Relaxed structures: P63/mmc Er(0001) on Im-3m W(110)

5 cells of Er(0001) on 8 of W(110), with [1-100] along [001]; the film is strained by +2.2% and +0.1% in the plane and −0.9% along its normal. The learned potential PET-MAD placed the film on the substrate, for up to three pairs of terminations. DFT then relaxed up to 6 Å on each side of the interface, with the rest of the substrate held and the rest of the film rigid, and the same atoms of each slab alone.

The interface (Er25W48), relaxed in r2SCAN+rVV10:
73
Lattice="-3.6475 -5.1584 0 5.4713 -7.7376 0 0 0 38.4" pbc="T T F"
W -0.911 -9.024 6.643
W 1.825 -9.024 6.643
W -1.823 -6.445 6.643
W 0.913 -6.445 6.643
W 3.648 -6.445 6.643
W -2.735 -3.866 6.643
W 0.001 -3.866 6.643
W -0.911 -1.287 6.643
W 0.913 -10.315 8.794
W 0.001 -7.736 8.794
W 2.737 -7.736 8.794
W -3.646 -5.157 8.794
W -0.911 -5.157 8.794
W 1.825 -5.157 8.794
W -1.823 -2.578 8.794
W 0.913 -2.578 8.794
W 1.824 -9.027 11.022
W -1.824 -6.448 11.022
W 0.912 -6.448 11.022
W 3.647 -6.448 11.022
W -2.736 -3.869 11.022
W 0 -3.869 11.022
W 2.736 -3.869 11.022
W -0.912 -1.29 11.022
W 0.911 -10.317 13.259
W -0.003 -7.738 13.258
W 2.735 -7.737 13.251
W -0.91 -5.157 13.257
W 1.824 -5.162 13.254
W -1.824 -2.58 13.26
W 0.912 -2.576 13.255
W -0.001 0 13.251
W -0.916 -9.017 15.488
W 1.815 -9.03 15.482
W 4.562 -9.021 15.484
W -1.835 -6.45 15.49
W 3.644 -6.453 15.489
W 0.918 -6.444 15.489
W -2.731 -3.869 15.484
W 0.002 -3.882 15.487
W 0.929 -10.263 17.631
W -1.835 -2.632 17.622
W -0.065 -7.754 17.659
W 2.751 -7.747 17.747
W 1.838 -5.213 17.729
W -0.851 -5.141 17.676
W 0.898 -2.524 17.712
W 5.443 -7.728 17.752
Er 3.975 -9.415 20.248
Er 0.993 -7.345 20.273
Er 4.117 -6.045 20.256
Er -1.972 -5.491 20.29
Er 1.306 -3.837 20.305
Er 1.831 -9.318 23.13
Er 5.109 -7.778 23.149
Er -0.732 -3.654 23.139
Er -1.095 -7.278 23.152
Er 2.184 -5.716 23.161
Er 0.62 -11.031 25.865
Er 3.903 -9.483 25.865
Er 0.985 -7.42 25.865
Er -1.933 -5.356 25.865
Er 1.349 -3.809 25.865
Er 1.822 -9.335 28.729
Er 5.105 -7.787 28.729
Er -1.096 -7.271 28.729
Er 2.187 -5.724 28.729
Er -0.731 -3.66 28.729
Er 0.621 -11.043 31.474
Er 3.904 -9.495 31.474
Er 0.986 -7.432 31.474
Er -1.932 -5.369 31.474
Er 1.351 -3.821 31.474

The strained slab of P63/mmc Er(0001) alone (Er25), relaxed in r2SCAN+rVV10:
25
Lattice="-3.6475 -5.1584 0 5.4713 -7.7376 0 0 0 25.6" pbc="T T F"
Er 0.594 -11.027 7.368
Er 3.877 -9.48 7.367
Er 0.958 -7.417 7.366
Er -1.96 -5.354 7.367
Er 1.323 -3.807 7.362
Er 1.793 -9.35 10.053
Er 5.076 -7.803 10.054
Er -1.125 -7.288 10.052
Er 2.157 -5.739 10.052
Er -0.76 -3.677 10.052
Er 0.591 -11.047 12.812
Er 3.874 -9.499 12.812
Er 0.956 -7.436 12.812
Er -1.963 -5.372 12.812
Er 1.32 -3.825 12.812
Er 1.793 -9.351 15.676
Er 5.076 -7.803 15.676
Er -1.125 -7.287 15.676
Er 2.158 -5.74 15.676
Er -0.76 -3.676 15.676
Er 0.592 -11.059 18.421
Er 3.875 -9.511 18.421
Er 0.957 -7.448 18.421
Er -1.961 -5.385 18.421
Er 1.321 -3.837 18.421
